Relaxed surfaces of Na2N12Hf9 (C2/m)

Miller indices refer to the conventional cell with roughly a = 5.6 Å, b = 9.6 Å, c = 11.0 Å, beta = 99.7°. A slab's termination, or an adsorbate's site, needn't be the most stable one. Unless it was free, the lattice is the bulk crystal's, which may come from another functional.

A (001) slab (9 Hf, 12 N and 2 Na atoms), relaxed in r2SCAN:
23
Lattice="5.5903 0 0 -2.7952 4.8413 0 0 0 26.061" pbc="T T F"
Na 0 3.228 7.749
N -0.914 1.645 9.349
N 1.828 3.228 9.349
N -0.914 4.81 9.349
Hf 3.74 0.023 10.25
Hf 0.945 1.591 10.249
Hf 3.7 3.227 10.25
N 2.796 1.614 11.757
N 0 3.228 11.779
N -2.795 4.841 11.757
Hf 1.864 0 13.031
Hf -0.925 1.618 13.03
Hf 1.857 3.224 13.031
N 3.727 0 14.304
N 0.932 1.613 14.282
N -1.864 3.228 14.304
Hf 2.822 1.614 15.811
Hf -0.013 3.251 15.812
Hf 2.782 4.818 15.812
N 1.846 0.031 16.712
N -0.895 1.614 16.712
N 1.846 3.196 16.712
Na 0.932 1.614 18.312

A (001) slab with Na2 beyond the crystal's formula (18 Hf, 24 N and 6 Na atoms), relaxed in r2SCAN:
48
Lattice="5.5902 0 0 0.0002 9.6827 0 0 0 26.061" pbc="T T F"
Na 2.791 1.606 7.671
Na 5.586 3.417 7.653
Na 2.842 7.904 7.683
N 4.637 1.644 9.322
N 1.844 3.201 9.317
N 1.89 9.681 9.309
N 4.683 4.815 9.369
N 1.888 6.48 9.357
N 4.625 8.068 9.358
Hf 0.913 8.075 10.229
Hf 3.734 0.003 10.287
Hf 0.908 1.6 10.275
Hf 3.712 3.238 10.295
Hf 0.956 4.857 10.252
Hf 3.75 6.432 10.263
N 0.004 0 11.745
N 2.791 1.608 11.758
N 0.004 3.218 11.755
N 2.792 4.842 11.754
N 0.005 6.462 11.753
N 2.793 8.078 11.772
Hf 1.853 -0.001 13.034
Hf 4.644 1.625 13.033
Hf 1.863 3.227 13.031
Hf 4.673 4.83 13.028
Hf 1.874 6.455 13.027
Hf 4.659 8.069 13.031
N 0.935 1.613 14.307
N 3.723 3.237 14.306
N 0.935 4.847 14.303
N 3.723 6.455 14.316
N 0.934 8.06 14.289
N 3.722 9.676 14.308
Hf 5.567 0.023 15.798
Hf 2.771 1.598 15.809
Hf 0.015 3.217 15.766
Hf 2.819 4.855 15.786
Hf 5.583 6.452 15.774
Hf 2.814 8.063 15.832
N 4.634 1.64 16.692
N 1.882 3.253 16.744
N 4.68 4.811 16.739
N 4.692 8.07 16.703
N 1.839 9.658 16.704
N 1.836 6.456 16.752
Na 3.731 3.038 18.408
Na 0.935 4.849 18.39
Na 0.885 8.233 18.379

A (001) slab with Na2 beyond the crystal's formula (9 Hf, 12 N and 4 Na atoms), relaxed in r2SCAN:
25
Lattice="5.5903 0 0 -2.7952 4.8413 0 0 0 26.061" pbc="T T F"
Na 2.795 1.614 7.677
Na 0 3.227 7.677
N 1.897 0 9.323
N -0.948 1.642 9.323
N 1.847 3.199 9.323
Hf 3.747 0 10.291
Hf 0.922 1.596 10.292
Hf -1.873 3.245 10.292
N 0 0 11.737
N 2.796 1.613 11.749
N 0 3.228 11.749
Hf 1.864 0 13.031
Hf -0.931 1.617 13.031
Hf 1.864 3.224 13.031
N 3.727 0 14.324
N 0.932 1.613 14.312
N -1.863 3.228 14.312
Hf 5.571 0 15.77
Hf 2.805 1.596 15.769
Hf 0.01 3.245 15.769
N 1.831 0 16.738
N -0.915 1.642 16.738
N 1.88 3.199 16.738
Na 0.932 1.614 18.384
Na -1.863 3.227 18.384
